Relaxed structures: BaHf0.75Ti0.25O3/YInO3 on PbZr0.5Hf0.5O3(001)

Each layer is strained to the substrate's lattice, and an alloy is one ordered cell. In a superlattice, the layers' middles were held while the interfaces relaxed.

Bulk BaHf0.75Ti0.25O3, strained in its (001) plane, started from a⁻a⁻c⁻ tilts (BaHf0.75Ti0.25O3), relaxed in r2SCAN:
{"group": "P4/m", "cell": {"a": 5.83, "c": 8.274}, "sites": [["Ba", "4i", 0, 0.5, 0.2546], ["Hf", "1a", 0, 0, 0], ["Hf", "1c", 0.5, 0.5, 0], ["Hf", "1d", 0.5, 0.5, 0.5], ["O", "2g", 0, 0, 0.2585], ["O", "2h", 0.5, 0.5, 0.2514], ["O", "4j", 0.2495, 0.7502, 0], ["O", "4k", 0.2437, 0.2437, 0.5], ["Ti", "1b", 0, 0, 0.5]]}

Bulk YInO3, strained in its (001) plane, started from a⁻a⁻c⁺ tilts (YInO3), relaxed in r2SCAN:
{"group": "Pnma", "cell": {"a": 5.83, "b": 7.812, "c": 5.83}, "sites": [["In", "4a", 0, 0, 0], ["O", "4c", 0.0723, 0.25, 0.1374], ["O", "8d", 0.1793, 0.0639, 0.6795], ["Y", "4c", 0.0548, 0.75, 0.4961]]}

Bulk YInO3, strained in its (001) plane, started from a⁻a⁻c⁻ tilts (YInO3), relaxed in r2SCAN:
{"group": "C2/c", "cell": {"a": 9.786, "b": 5.83, "c": 5.83, "beta": 126.1}, "sites": [["In", "4c", 0.25, 0.25, 0], ["O", "4e", 0, 0.1346, 0.75], ["O", "8f", 0.1997, 0.4249, 0.626], ["Y", "4e", 0, 0.2377, 0.25]]}

A superlattice of the two layers (11 Ba, 8 Hf, 13 In, 72 O, 3 Ti and 13 Y atoms), relaxed in r2SCAN:
120
Lattice="5.83 0 0 0 5.83 0 0 0 48.14" pbc="T T T"
In 2.956 2.95 0.007
O 4.812 3.996 0.139
O 4.018 1.025 0.172
O 0.158 5.821 2.052
O 2.785 2.935 2.2
Ba 5.823 2.853 2.175
Ba 2.899 5.768 2.194
O 4.351 1.469 4.104
Ti 2.872 2.878 4.142
O 4.343 4.33 4.117
Hf 5.821 5.792 4.148
O 1.519 1.451 4.201
O 1.472 4.297 4.215
O 2.942 2.902 6.148
Ba 5.814 2.897 6.183
Ba 2.913 5.814 6.186
O 5.811 5.829 6.195
Hf 0 0 8.274
O 1.459 1.46 8.274
O 4.37 1.459 8.274
Hf 2.915 2.915 8.274
O 1.46 4.371 8.274
O 4.371 4.37 8.273
O 0 0 10.354
Ba 2.915 0 10.381
Ba 0 2.915 10.381
O 2.915 2.915 10.412
Hf 0 0 12.411
O 1.494 1.494 12.41
O 4.336 1.494 12.411
Ti 2.915 2.915 12.411
O 1.494 4.336 12.41
O 4.336 4.336 12.411
Ba 2.915 0 14.44
Ba 0 2.915 14.44
O 2.915 2.915 14.409
O 0 0 14.467
O 1.451 1.458 16.492
Hf 2.907 2.907 16.542
O 1.466 4.368 16.512
O 4.366 1.444 16.567
O 4.381 4.352 16.601
Hf 0.009 5.826 16.552
O 0.115 0.004 18.638
Ba 0.013 2.912 18.609
Ba 2.915 0.026 18.655
O 2.794 2.833 18.669
O 4.391 1.459 20.53
O 4.327 4.291 20.47
Hf 5.822 0.02 20.705
Ti 2.994 3.018 20.653
O 1.494 4.237 20.75
O 1.584 1.263 20.988
O 3.254 2.762 22.542
Ba 0.05 3.007 22.649
O 5.222 5.735 22.681
Y 2.986 0.517 22.795
O 1.399 1.663 24.245
O 2.066 4.888 24.227
In 2.973 3.014 24.711
In 0.138 5.8 24.701
O 4.143 1.184 25.008
O 4.804 4.073 25.309
Y 3.006 5.626 26.493
O 0.868 0.439 26.675
Y 0.004 2.595 26.732
O 2.157 3.423 26.662
O 4.101 1.148 27.919
O 4.909 3.93 28.231
In 0.057 0.011 28.612
In 2.963 2.969 28.602
O 1.118 1.877 29.108
O 1.911 4.802 29.16
Y 0.041 3.255 30.534
Y 2.885 0.337 30.61
O 3.735 2.49 30.554
O 5.036 5.447 30.557
O 1.046 1.87 32.018
O 1.869 4.785 32.018
In 0 0 32.517
In 2.915 2.915 32.517
O 3.961 1.045 33.016
O 4.784 3.96 33.016
O 0.801 0.422 34.47
Y 5.807 2.596 34.47
O 2.114 3.337 34.47
Y 2.937 5.511 34.47
O 3.961 1.045 35.924
O 4.784 3.96 35.924
In 0 0 36.423
In 2.915 2.915 36.423
O 1.046 1.87 36.922
O 1.869 4.785 36.922
Y 2.892 0.319 38.376
O 3.716 2.493 38.376
Y 0.022 3.234 38.376
O 5.029 5.408 38.376
O 1.781 4.746 39.77
O 0.953 1.919 39.886
In 5.799 0.01 40.328
In 2.877 2.924 40.325
O 3.853 1.003 40.691
O 4.671 4.039 40.963
O 0.846 0.445 42.246
Y 5.805 2.604 42.275
O 2.126 3.348 42.294
Y 2.967 5.537 42.275
O 4.166 1.166 43.533
O 5 3.903 43.896
In 0.103 0.021 44.204
In 2.982 2.939 44.206
O 2.077 4.892 44.632
O 1.211 1.818 44.861
O 3.704 2.524 46.142
O 5.13 5.525 46.144
Y 5.826 3.234 46.175
Y 2.857 0.383 46.252
O 1.684 4.658 47.632
O 1.157 1.667 47.722
Hf 5.748 0.009 48.115
